Relaxed structures from a DFT study of these cases:
- C on Si's site with added H near the interface of HfO2/SiO2 on Si0.75Ge0.25(001) strained to Si
- C on Si's site near the interface of HfO2/SiO2 on Si0.75Ge0.25(001) strained to Si

They can include metastable forms and reference structures, such as a clean host or a free molecule. Learned potentials proposed many of the starting structures, and made any amorphous part.

A periodic cell (CGe22H5Hf33O130Si99, charge +1), relaxed in r2SCAN:
290
Lattice="10.8885 0 0 0 10.8885 0 1.0626 -0.3853 38.1647" pbc="T T T"
O 2.857 2.755 0.113
Si 4.063 3.852 0.226
O 8.327 8.121 0.161
Si 9.49 9.259 0.202
Si 1.603 1.741 0.327
Si 2.011 7.043 0.286
Si 4.085 9.379 0.279
Si 7.216 6.967 0.403
Si 7.516 1.787 0.479
Si 9.157 3.56 0.484
Ge 2.839 0.045 1.544
Si 0.259 8.125 1.503
Si 8.529 0.04 1.639
Si 5.696 2.756 1.614
Si 3.082 5.496 1.644
Ge 5.599 8.169 1.636
Ge 8.313 5.372 1.74
Ge 0.076 2.744 1.773
Si 4.31 1.355 2.939
Ge 1.569 4.201 2.998
Si 9.825 6.771 2.958
Si 1.537 9.506 2.971
Ge 7.034 9.6 2.969
Si 6.934 4.071 3.142
Si 4.346 6.795 3.114
Si 9.78 1.281 3.179
Ge 8.412 8.138 4.349
Si 5.624 0.017 4.384
Ge 2.949 2.724 4.359
Si 8.369 2.7 4.443
Si 0.213 5.495 4.445
Si 2.922 8.187 4.38
Si 5.659 5.451 4.515
Si 0.278 10.832 4.471
Si 6.981 1.357 5.749
Si 1.616 1.35 5.803
Si 4.26 4.098 5.792
Si 9.762 4.08 5.802
Si 1.578 6.839 5.764
Si 7.059 6.795 5.82
Si 4.301 9.519 5.788
Si 9.76 9.498 5.76
Ge 8.362 -0.017 7.119
Ge 5.618 2.705 7.149
Si 2.988 0.033 7.181
Si 0.269 2.729 7.177
Si 8.418 5.447 7.189
Ge 2.909 5.469 7.185
Si 5.656 8.125 7.178
Ge 11.075 8.136 7.179
Si 9.786 1.324 8.475
Ge 1.6 9.541 8.539
Si 7.05 9.464 8.515
Si 4.308 1.377 8.605
Si 1.604 4.083 8.613
Ge 6.984 4.101 8.558
Si 4.331 6.749 8.604
Si 9.747 6.768 8.603
Si 5.685 -0.06 9.876
Si 11.064 -0.01 9.898
Ge 8.412 2.69 9.915
Si 8.374 8.147 9.942
Si 3.027 2.796 10.012
Si 11.104 5.424 9.972
Ge 2.975 8.155 9.974
Si 5.623 5.385 10.056
Si 7.307 1.006 11.114
Si 1.548 1.401 11.126
Si 9.683 4.109 11.312
Si 1.568 6.792 11.337
Si 6.973 6.828 11.291
Si 9.72 9.524 11.313
Si 4.369 9.561 11.309
Si 4.372 4.049 11.641
H 6.085 2.388 12.345
Ge 3.007 0.195 12.502
Ge 11.05 2.66 12.549
Ge 8.221 5.415 12.707
Si 11.106 8.181 12.682
Si 2.942 5.565 12.793
Ge 5.673 8.191 12.758
Si 8.383 -0.088 12.854
C 5.403 2.992 12.98
Si 1.647 9.663 13.848
Ge 1.469 4.113 13.932
Si 4.343 1.625 13.952
Si 9.662 6.864 14.032
Si 9.753 1.35 14.076
Si 6.683 4.023 14.08
Si 4.2 7.001 14.236
Ge 6.989 9.525 14.37
Si 2.636 2.579 15.226
Si 10.74 5.203 15.213
Si 0.55 0.218 15.295
Si 8.499 2.93 15.254
Si 5.07 10.645 15.309
Si 3.269 8.924 15.353
Si 5.754 5.758 15.461
Si 8.204 7.81 15.628
O 1.655 1.357 15.69
O 9.539 4.148 15.664
O 7.066 6.662 15.831
H 0.59 5.761 16.359
O 8.051 2.172 16.626
O 3.056 3.338 16.59
H 5.341 0.177 16.714
O 11.173 10.296 16.695
O 2.494 8.77 16.815
O 5.059 5.452 16.899
O 8.855 8.051 17.111
Si 1.252 9.407 17.68
O 6.421 3.566 18.026
Si 7.799 2.717 18.14
Si 2.559 3.394 18.135
O 1.026 3.975 18.205
O 9.995 5.907 18.177
Si 5.271 4.671 18.297
O 11.202 8.246 18.303
Si 9.765 7.499 18.357
O 9.19 3.459 18.575
O 2.647 1.906 18.732
O 3.784 4.237 18.814
Si 10.46 4.474 18.806
O 1.895 10.285 18.867
O 7.406 1.515 19.117
O 5.926 5.586 19.457
Si 2.032 0.782 19.706
O 8.999 7.771 19.781
O 11.427 1.32 20.069
O 6.642 10.083 20.139
Si 7.503 0.561 20.412
O 10.691 4.687 20.373
O 9.103 0.281 20.584
O 2.909 0.589 21.038
Si 6.374 5.196 20.971
Si 10.358 1.049 21.228
O 7.817 4.53 21.221
Si 9.184 8.006 21.384
Hf 5.982 8.813 21.479
O 5.27 4.163 21.595
O 6.377 6.671 21.668
O 10.362 8.96 21.735
O 7.052 1.225 21.805
O 3.239 5.762 21.821
Hf 9.693 4.468 22.005
O 4.133 8.235 22.033
O 9.998 2.425 22.079
O 9.301 6.587 22.222
O 7.847 8.588 22.212
O 2.839 3.146 22.328
O 1.535 7.7 22.309
Si 3.875 4.371 22.354
O 11.009 0.284 22.501
Si 3 7.189 22.528
O 5.371 10.289 22.738
Hf 3.136 1.04 22.957
O 11.28 4.823 23.302
Hf 0.678 9.237 23.285
O 2.568 9.96 23.446
Hf 7.57 6.65 23.496
Hf 6.563 0.857 23.699
O 4.888 1.967 23.75
O 1.571 1.815 23.891
O 3.826 4.608 24.01
O 6.459 5.018 23.974
Hf 10.417 1.54 24.131
O 8.847 4.87 24.104
O 8.39 1.984 24.171
O 3.335 7.214 24.203
O 5.868 7.625 24.196
Hf 1.832 3.831 24.331
Hf 4.422 9.201 24.289
O 11.451 7.828 24.819
Hf 10.419 6.033 24.897
O 8.723 7.456 24.948
O 10.626 10.598 24.897
O 6.208 10.151 25.05
Hf 5.028 5.929 25.141
O 3.702 0.338 25.216
Hf 7.487 3.611 25.173
O 10.985 3.081 25.418
O 1.369 5.481 25.627
O 6.565 1.674 25.71
Hf 4.529 2.201 25.888
O 2.702 3.011 26.055
O 5.574 4.015 26.085
Hf 2.144 7.317 26.168
O 3.704 8.773 26.19
O 6.692 6.269 26.479
O 3.749 6.025 26.667
O 8.591 9.766 26.683
O 9.777 5.99 26.77
Hf 6.806 -0.251 26.917
Hf 8.287 7.584 26.944
Hf 10.51 10.416 26.949
O 1.443 0.774 27.01
O 1.268 9.116 27.029
O 7.984 3.752 27.064
Hf 3.007 10.472 27.065
O 9.913 1.45 27.185
Hf 0.926 2.714 27.313
O 4.679 0.883 27.514
O 6.486 8.807 27.715
Hf 6.497 4.911 28.049
O 1.929 6.896 28.23
O 9.961 7.938 28.183
O 7.256 1.125 28.35
O 10.377 3.907 28.363
Hf 8.864 2.489 28.533
O 2.231 3.783 28.478
O 4.895 3.654 28.604
Hf 3.364 5.467 28.647
O 8.01 6.165 28.709
Hf 9.942 5.849 28.909
O 5.211 6.379 29.006
O 2.759 9.711 29.025
O 10.609 10.328 29.034
Hf 0.822 8.505 29.135
Hf 5.588 1.872 29.359
O 0.914 1.861 29.51
Hf 5.759 8.317 29.547
O 7.287 3.462 29.562
O 5.398 10.468 29.814
O 3.722 1.495 30.059
O 11.055 6.931 30.278
O 9.264 1.87 30.431
Hf 2.35 2.959 30.356
O 2.898 5.104 30.538
O 7.375 8.191 30.528
Hf 10.89 0.483 30.742
Hf 3.597 10.349 30.675
O 9.527 4.654 30.901
O 4.395 8.456 31.05
O 0.912 9.353 31.046
O 5.846 2.49 31.398
Hf 7.919 3.231 31.548
O 1.94 0.847 31.764
O 1.049 3.68 31.811
Si 10.569 4.492 32.115
Si 7.701 8.397 32.096
O 3.497 3.371 32.23
O 7.068 4.916 32.235
Hf 11.153 7.857 32.292
O 9.874 0.082 32.436
O 2.383 7.202 32.421
O 9.162 7.839 32.373
O 7.449 9.946 32.465
Hf 2.505 5.174 32.608
Si 4.825 2.59 32.67
O 7.801 1.701 32.8
O 11.224 5.803 32.784
O 6.492 7.582 32.916
O 3.208 9.827 32.862
Si 8.4 0.236 33.074
Si 2.743 0.464 33.148
O 4.254 1.111 33.056
O 4.716 5.931 33.099
Hf 4.047 7.94 33.112
O 9.756 3.571 33.219
Si 6.366 5.928 33.243
O 5.435 3.308 34.008
O 11.199 8.701 34.096
O 1.922 0.768 34.471
O 2.429 5.168 34.578
O 8.258 0.043 34.701
O 7.177 5.827 34.662
Si 9.974 3.417 34.873
O 3.411 7.587 34.98
O 11.501 2.871 35.228
O 8.79 2.486 35.431
O 9.631 4.893 35.428
O 9.257 7.451 35.414
O 3.485 2.53 35.505
Si 5.112 2.781 35.528
Si 10.759 8.114 35.52
Si 1.952 1.95 35.585
Si 8.484 6.041 35.609
Si 2.436 6.422 35.591
Si 7.803 1.219 35.706
O 6.191 1.55 35.675
O 11.82 6.955 35.901
O 5.448 3.771 36.792
O 10.815 9.19 36.778
O 1.858 1.259 37.055
O 2.851 5.841 37.066
O 7.872 5.963 37.12
O 8.122 0.744 37.215
H 5.804 9.568 37.242
H 10.732 3.636 37.347
O 4.032 7.895 37.982

A periodic cell (CGe22H5Hf33O130Si99, charge +1), relaxed in r2SCAN:
290
Lattice="10.8885 0 0 0 10.8885 0 1.0626 -0.3853 38.1647" pbc="T T T"
O 2.848 2.761 0.116
Si 4.056 3.856 0.236
O 8.312 8.137 0.162
Si 9.481 9.268 0.211
Si 1.594 1.747 0.335
Si 2 7.053 0.298
Si 4.069 9.391 0.294
Si 7.206 6.978 0.409
Si 7.503 1.801 0.496
Si 9.141 3.572 0.498
Si 0.245 8.132 1.516
Ge 2.823 0.055 1.557
Si 8.517 0.05 1.647
Si 5.68 2.768 1.636
Si 3.074 5.503 1.647
Ge 5.587 8.176 1.639
Ge 8.3 5.387 1.748
Ge 0.064 2.75 1.774
Si 4.288 1.364 2.96
Ge 1.557 4.207 3.002
Si 9.805 6.785 2.977
Si 1.52 9.519 2.987
Ge 7.018 9.611 2.976
Si 4.336 6.803 3.122
Si 9.766 1.293 3.188
Si 6.922 4.092 3.16
Si 5.609 0.024 4.393
Ge 2.92 2.731 4.373
Si 0.202 5.498 4.445
Si 2.912 8.193 4.384
Ge 8.395 8.158 4.36
Si 0.255 -0.045 4.485
Si 8.354 2.711 4.452
Si 5.651 5.477 4.535
Si 1.575 1.367 5.832
Si 6.97 1.362 5.76
Si 4.253 4.101 5.789
Si 9.752 4.09 5.809
Si 1.561 6.849 5.764
Si 4.286 9.524 5.799
Si 9.731 9.521 5.783
Si 7.038 6.84 5.853
Ge 8.343 0.001 7.146
Ge 5.602 2.713 7.148
Si 2.959 0.028 7.174
Si 0.21 2.727 7.223
Ge 2.902 5.474 7.166
Si 8.418 5.476 7.179
Ge 11.059 8.145 7.17
Si 5.654 8.184 7.233
Ge 7.02 4.094 8.531
Ge 1.56 9.554 8.544
Si 4.305 1.344 8.588
Si 9.695 1.359 8.563
Si 1.586 4.109 8.596
Si 4.304 6.76 8.592
Si 9.724 6.803 8.608
Si 7.008 9.566 8.61
Si 11.014 -0.012 9.909
Si 2.983 2.742 9.946
Si 5.698 0.078 10.005
Ge 8.297 2.674 10.012
Si 5.668 5.405 9.984
Si 11.088 5.439 9.955
Ge 2.969 8.175 9.957
Si 8.351 8.184 9.956
Si 1.526 1.381 11.129
Si 9.669 4.121 11.269
Si 6.969 6.831 11.298
Si 1.512 6.855 11.303
Si 4.355 9.576 11.285
Si 4.665 3.726 11.373
Si 9.636 9.59 11.358
Si 6.854 1.481 11.585
H 3.881 4.827 12.31
Ge 2.977 0.158 12.495
Ge 11.023 2.667 12.516
C 5.672 2.689 12.697
Ge 8.254 5.415 12.678
Ge 5.658 8.21 12.745
Si 11.051 8.221 12.675
Si 8.289 0.013 12.855
Si 2.731 5.766 12.982
Si 4.444 1.555 13.833
Si 6.757 3.894 13.93
Ge 1.447 4.066 13.947
Si 1.649 9.622 13.853
Si 9.678 6.847 14.024
Si 9.784 1.337 14.084
Si 4.231 7.038 14.288
Ge 7.004 9.509 14.385
Si 2.749 2.569 15.158
Si 8.543 2.912 15.245
Si 10.743 5.195 15.231
Si 0.607 0.221 15.277
Si 5.081 10.624 15.3
Si 5.761 5.639 15.381
Si 3.278 8.939 15.381
O 1.796 1.309 15.577
Si 8.188 7.739 15.606
O 9.532 4.16 15.688
O 7.097 6.525 15.71
H 0.61 5.76 16.361
O 8.052 2.166 16.607
O 3.11 3.294 16.554
H 5.315 0.231 16.686
O 11.219 10.367 16.712
O 5.114 5.344 16.841
O 2.498 8.783 16.836
O 8.799 7.961 17.109
Si 1.247 9.419 17.69
Si 7.834 2.68 18.137
Si 2.588 3.353 18.096
O 6.453 3.52 18.072
O 1.058 3.945 18.167
O 10.03 5.877 18.185
O 11.167 8.253 18.249
Si 5.3 4.628 18.281
Si 9.755 7.465 18.347
O 9.23 3.418 18.56
O 2.658 1.863 18.689
O 3.805 4.2 18.782
Si 10.497 4.437 18.797
O 1.881 10.253 18.911
O 7.458 1.458 19.094
O 5.928 5.576 19.43
Si 2.046 0.773 19.709
O 9.011 7.748 19.777
O 0.562 1.333 20.074
O 6.67 10.054 20.136
Si 7.535 0.529 20.409
O 10.73 4.638 20.365
O 9.136 0.256 20.588
Si 6.39 5.187 20.947
O 2.937 0.595 21.032
Si 10.381 1.04 21.23
O 7.837 4.523 21.189
Si 9.201 7.991 21.38
Hf 5.999 8.796 21.482
O 5.287 4.157 21.58
O 6.396 6.658 21.649
O 10.378 8.947 21.73
O 7.076 1.204 21.793
O 3.255 5.752 21.815
Hf 9.711 4.455 21.993
O 4.145 8.224 22.019
O 10.007 2.411 22.082
O 9.32 6.57 22.212
O 7.866 8.571 22.211
O 2.859 3.138 22.324
Si 3.895 4.363 22.348
O 1.55 7.688 22.306
O 11.038 0.275 22.498
Si 3.016 7.18 22.523
O 5.388 10.278 22.734
Hf 3.152 1.034 22.956
O 11.294 4.811 23.294
Hf 0.695 9.227 23.282
O 2.585 9.951 23.439
Hf 7.586 6.637 23.488
Hf 6.579 0.848 23.693
O 4.905 1.958 23.743
O 1.588 1.811 23.889
O 3.844 4.6 24.004
O 6.473 5.009 23.969
Hf 10.433 1.532 24.131
O 8.861 4.856 24.094
O 8.405 1.972 24.169
O 3.351 7.208 24.198
O 5.883 7.617 24.18
Hf 1.848 3.826 24.328
Hf 4.436 9.195 24.287
O 11.463 7.819 24.815
Hf 10.432 6.022 24.892
O 8.735 7.442 24.94
O 10.641 10.591 24.894
O 6.22 10.145 25.047
Hf 5.042 5.922 25.138
O 3.714 0.333 25.211
Hf 7.5 3.601 25.171
O 10.999 3.075 25.415
O 1.384 5.474 25.62
O 6.579 1.667 25.704
Hf 4.543 2.195 25.885
O 2.716 3.007 26.053
O 5.588 4.009 26.081
Hf 2.157 7.31 26.168
O 3.717 8.768 26.186
O 6.702 6.266 26.476
O 3.762 6.019 26.663
O 8.605 9.759 26.677
O 9.791 5.985 26.765
Hf 6.821 -0.255 26.915
Hf 8.301 7.578 26.94
Hf 10.523 10.411 26.95
O 1.456 0.769 27.008
O 1.282 9.111 27.026
O 7.996 3.749 27.061
Hf 3.019 10.467 27.064
O 9.924 1.445 27.184
Hf 0.939 2.709 27.314
O 4.69 0.879 27.51
O 6.498 8.806 27.716
Hf 6.51 4.908 28.047
O 1.941 6.891 28.227
O 9.975 7.934 28.177
O 7.266 1.122 28.347
O 10.389 3.904 28.361
Hf 8.876 2.485 28.534
O 2.243 3.779 28.477
O 4.907 3.654 28.603
Hf 3.378 5.462 28.648
O 8.024 6.164 28.703
Hf 9.956 5.845 28.91
O 5.224 6.378 29.004
O 2.771 9.709 29.024
O 10.62 10.324 29.032
Hf 0.834 8.502 29.136
Hf 5.599 1.869 29.362
O 0.923 1.858 29.509
Hf 5.768 8.317 29.548
O 7.299 3.46 29.56
O 5.409 10.472 29.817
O 3.73 1.496 30.057
O 11.066 6.929 30.276
O 9.274 1.867 30.431
Hf 2.357 2.958 30.359
O 2.905 5.104 30.537
O 7.383 8.194 30.53
Hf 10.899 0.48 30.744
Hf 3.606 10.35 30.677
O 9.537 4.653 30.9
O 0.921 9.352 31.046
O 4.405 8.458 31.05
O 5.854 2.491 31.4
Hf 7.928 3.231 31.551
O 1.948 0.848 31.763
O 1.057 3.679 31.814
Si 10.577 4.493 32.117
Si 7.71 8.396 32.099
O 3.505 3.373 32.23
O 7.074 4.915 32.236
Hf 11.162 7.859 32.298
O 9.883 0.083 32.439
O 2.392 7.204 32.422
O 9.171 7.836 32.37
O 7.46 9.944 32.474
Hf 2.514 5.175 32.613
Si 4.833 2.592 32.673
O 7.81 1.699 32.798
O 11.233 5.804 32.783
O 6.499 7.58 32.916
O 3.214 9.828 32.862
Si 8.409 0.236 33.081
Si 2.749 0.467 33.15
O 4.261 1.111 33.055
O 4.722 5.932 33.099
Hf 4.054 7.942 33.117
O 9.76 3.575 33.221
Si 6.372 5.928 33.245
O 5.438 3.311 34.012
O 11.199 8.706 34.099
O 1.926 0.772 34.471
O 2.435 5.174 34.581
O 8.267 0.051 34.709
O 7.182 5.828 34.664
Si 9.977 3.422 34.877
O 3.417 7.59 34.982
O 11.504 2.875 35.229
O 8.79 2.494 35.431
O 9.636 4.9 35.428
O 9.258 7.456 35.415
O 3.487 2.532 35.505
Si 5.113 2.783 35.534
Si 10.76 8.12 35.525
Si 1.953 1.952 35.589
Si 8.486 6.046 35.615
Si 2.439 6.427 35.598
Si 7.805 1.226 35.713
O 6.192 1.552 35.672
O 11.823 6.961 35.9
O 5.449 3.769 36.8
O 10.815 9.193 36.785
O 1.856 1.261 37.057
O 2.849 5.851 37.074
O 7.873 5.968 37.124
O 8.116 0.762 37.226
H 5.788 9.584 37.258
H 10.71 3.634 37.353
O 4.013 7.911 37.992

A periodic cell (CGe22H5Hf33O130Si99, charge +1), relaxed in r2SCAN:
290
Lattice="10.8885 0 0 0 10.8885 0 1.0626 -0.3853 38.1647" pbc="T T T"
O 2.845 2.774 0.113
Si 4.054 3.868 0.235
O 8.311 8.15 0.157
Si 9.482 9.28 0.21
Si 1.594 1.757 0.335
Si 2 7.063 0.3
Si 4.069 9.401 0.291
Si 7.208 6.99 0.408
Si 7.502 1.812 0.498
Si 9.142 3.583 0.496
Si 0.246 8.144 1.515
Ge 2.826 0.067 1.554
Si 8.517 0.062 1.647
Si 5.679 2.781 1.636
Si 3.074 5.515 1.65
Ge 5.588 8.188 1.637
Ge 8.305 5.401 1.745
Ge 0.065 2.762 1.773
Si 4.286 1.378 2.961
Ge 1.556 4.219 3.004
Si 9.807 6.799 2.978
Si 1.522 9.532 2.984
Ge 7.016 9.624 2.977
Si 4.338 6.817 3.121
Si 9.766 1.307 3.187
Si 6.924 4.109 3.154
Si 5.607 0.039 4.393
Ge 2.918 2.744 4.377
Si 8.353 2.729 4.445
Si 0.203 5.512 4.447
Si 2.916 8.21 4.381
Ge 8.395 8.172 4.36
Si 0.258 -0.031 4.48
Si 5.655 5.492 4.532
Si 1.572 1.376 5.836
Si 6.967 1.385 5.754
Si 4.262 4.113 5.786
Si 9.746 4.105 5.809
Si 1.571 6.86 5.76
Si 4.284 9.542 5.802
Si 9.735 9.537 5.777
Si 7.039 6.855 5.854
Ge 8.348 0.03 7.131
Si 2.96 0.048 7.183
Si 0.203 2.741 7.221
Ge 5.602 2.724 7.155
Ge 2.92 5.491 7.161
Si 8.407 5.482 7.185
Si 5.655 8.2 7.231
Ge 11.067 8.16 7.158
Ge 6.988 4.128 8.55
Ge 1.554 9.569 8.544
Si 4.288 1.377 8.603
Si 9.678 1.385 8.572
Si 1.602 4.112 8.574
Si 4.316 6.779 8.6
Si 9.729 6.818 8.59
Si 7.003 9.611 8.589
Si 11.009 0.009 9.901
Si 11.132 5.469 9.915
Si 8.369 8.233 9.908
Si 5.684 0.1 10.004
Ge 8.252 2.693 10.025
Si 3.003 2.798 9.967
Si 5.617 5.386 10.026
Ge 2.956 8.174 9.951
Si 1.535 1.399 11.102
Si 9.746 4.088 11.207
Si 6.944 6.9 11.22
Si 1.604 6.775 11.324
Si 4.362 9.566 11.274
Si 9.656 9.588 11.349
Si 6.798 1.508 11.609
Si 4.457 3.923 11.565
Ge 8.566 5.72 12.44
Ge 2.973 0.152 12.463
Ge 11.052 2.655 12.532
Si 11.137 8.223 12.631
C 5.59 2.678 12.74
Si 3.004 5.474 12.747
Si 8.268 0.004 12.839
Ge 5.662 8.201 12.753
H 7.41 4.756 13.285
Si 1.674 9.631 13.84
Si 4.395 1.51 13.857
Ge 1.498 4.078 13.909
Si 9.781 1.306 14.052
Si 6.553 3.689 14.114
Si 9.796 6.936 14.079
Si 4.205 6.944 14.195
Ge 6.999 9.496 14.383
Si 2.711 2.55 15.168
Si 8.557 2.851 15.248
Si 10.77 5.164 15.194
Si 0.595 0.199 15.268
Si 3.268 8.854 15.348
Si 5.053 10.562 15.303
Si 5.722 5.652 15.401
O 1.749 1.307 15.621
O 9.502 4.159 15.585
O 7.138 6.45 15.611
Si 8.176 7.722 15.593
H 0.587 5.679 16.377
O 8.123 2.118 16.633
O 3.112 3.286 16.553
H 5.273 0.162 16.694
O 11.195 10.318 16.685
O 2.471 8.724 16.802
O 5.104 5.438 16.885
O 8.761 7.914 17.111
Si 1.238 9.386 17.665
O 6.492 3.56 17.965
Si 7.852 2.688 18.136
Si 2.607 3.335 18.1
O 1.081 3.939 18.189
O 10.035 5.861 18.189
O 11.147 8.238 18.243
Si 5.321 4.634 18.276
Si 9.739 7.444 18.346
O 9.25 3.414 18.566
O 2.668 1.844 18.689
O 3.841 4.165 18.779
Si 10.518 4.432 18.81
O 1.884 10.235 18.872
O 7.414 1.514 19.127
O 5.957 5.544 19.444
Si 2.047 0.745 19.694
O 8.997 7.732 19.776
O 0.564 1.306 20.064
O 6.663 10.068 20.138
Si 7.523 0.545 20.414
O 10.741 4.64 20.377
O 9.126 0.27 20.565
O 2.93 0.566 21.024
Si 6.4 5.173 20.968
Si 10.379 1.033 21.221
O 7.844 4.507 21.209
Si 9.2 7.983 21.377
Hf 6.001 8.798 21.482
O 5.293 4.145 21.594
O 6.402 6.651 21.654
O 10.383 8.937 21.713
O 7.08 1.203 21.809
O 3.261 5.743 21.816
Hf 9.719 4.449 22.003
O 4.15 8.216 22.012
O 10.016 2.406 22.075
O 9.321 6.566 22.216
O 7.869 8.57 22.209
O 2.863 3.127 22.321
O 1.554 7.68 22.301
Si 3.897 4.353 22.352
O 11.023 0.263 22.494
Si 3.021 7.173 22.52
O 5.387 10.274 22.737
Hf 3.154 1.023 22.948
O 11.299 4.807 23.3
Hf 0.695 9.217 23.275
O 2.584 9.942 23.437
Hf 7.589 6.636 23.494
Hf 6.581 0.841 23.704
O 4.905 1.949 23.745
O 1.589 1.799 23.881
O 3.843 4.592 24.007
O 6.477 5.006 23.971
Hf 10.435 1.522 24.129
O 8.866 4.853 24.1
O 8.409 1.968 24.172
O 3.355 7.202 24.195
O 5.885 7.614 24.183
Hf 1.849 3.815 24.332
Hf 4.436 9.189 24.291
O 11.468 7.812 24.811
Hf 10.435 6.018 24.898
O 8.739 7.441 24.944
O 10.643 10.583 24.894
Hf 5.044 5.917 25.139
O 6.219 10.139 25.053
O 3.713 0.324 25.21
Hf 7.503 3.597 25.173
O 11.003 3.063 25.414
O 1.386 5.467 25.625
O 6.581 1.663 25.708
Hf 4.543 2.188 25.884
O 2.717 2.998 26.054
O 5.588 4.003 26.08
Hf 2.159 7.305 26.169
O 3.717 8.761 26.188
O 6.703 6.262 26.476
O 3.764 6.015 26.664
O 8.604 9.757 26.68
O 9.793 5.982 26.769
Hf 6.819 -0.259 26.922
Hf 8.302 7.576 26.944
O 1.456 0.764 27.009
O 1.281 9.106 27.026
Hf 10.522 10.407 26.951
O 7.997 3.746 27.063
Hf 3.019 10.462 27.065
O 9.924 1.442 27.187
Hf 0.939 2.704 27.318
O 4.69 0.874 27.51
O 6.499 8.8 27.719
Hf 6.511 4.906 28.049
O 1.943 6.888 28.228
O 9.975 7.933 28.179
O 7.266 1.12 28.351
O 10.39 3.901 28.362
Hf 8.877 2.482 28.537
O 2.245 3.775 28.478
O 4.908 3.652 28.604
Hf 3.379 5.459 28.651
O 8.024 6.163 28.705
Hf 9.956 5.843 28.913
O 5.225 6.374 29.006
O 2.771 9.707 29.024
O 10.621 10.322 29.034
Hf 0.835 8.5 29.138
Hf 5.599 1.868 29.364
O 0.923 1.855 29.509
O 7.3 3.459 29.561
Hf 5.769 8.314 29.551
O 5.409 10.469 29.816
O 3.731 1.495 30.058
O 11.068 6.928 30.277
O 9.275 1.867 30.433
Hf 2.357 2.956 30.361
O 2.905 5.101 30.539
O 7.384 8.195 30.532
Hf 10.899 0.478 30.745
Hf 3.606 10.348 30.678
O 9.538 4.654 30.899
O 0.922 9.351 31.047
O 4.404 8.457 31.051
O 5.853 2.493 31.4
Hf 7.929 3.232 31.553
O 1.948 0.848 31.763
O 1.056 3.679 31.815
Si 10.577 4.494 32.117
Si 7.711 8.396 32.101
O 3.504 3.372 32.231
O 7.074 4.916 32.236
Hf 11.163 7.859 32.301
O 9.883 0.083 32.44
O 2.392 7.203 32.423
O 9.172 7.835 32.371
O 7.462 9.944 32.477
Hf 2.514 5.175 32.617
Si 4.834 2.592 32.675
O 7.809 1.699 32.797
O 11.233 5.804 32.784
O 6.499 7.581 32.916
O 3.214 9.829 32.861
Si 8.41 0.237 33.084
O 4.262 1.111 33.054
O 4.722 5.933 33.101
Hf 4.054 7.942 33.119
Si 2.75 0.467 33.15
O 9.757 3.578 33.219
Si 6.372 5.928 33.247
O 5.438 3.313 34.011
O 11.201 8.709 34.098
O 1.926 0.775 34.471
O 2.434 5.178 34.584
O 8.266 0.055 34.711
O 7.183 5.83 34.664
Si 9.976 3.426 34.877
O 3.416 7.593 34.983
O 11.503 2.878 35.225
O 8.788 2.499 35.429
O 9.636 4.904 35.426
O 9.259 7.461 35.413
O 3.486 2.536 35.502
Si 5.113 2.789 35.535
Si 10.76 8.126 35.526
Si 1.953 1.956 35.588
Si 8.488 6.051 35.616
Si 2.438 6.431 35.601
Si 7.804 1.231 35.715
O 6.191 1.557 35.674
O 11.822 6.965 35.9
O 5.448 3.777 36.798
O 10.816 9.202 36.782
O 1.855 1.268 37.057
O 2.849 5.858 37.077
O 7.875 5.976 37.124
O 8.116 0.77 37.228
H 10.709 3.641 37.349
H 5.785 9.592 37.253
O 4.013 7.921 37.99
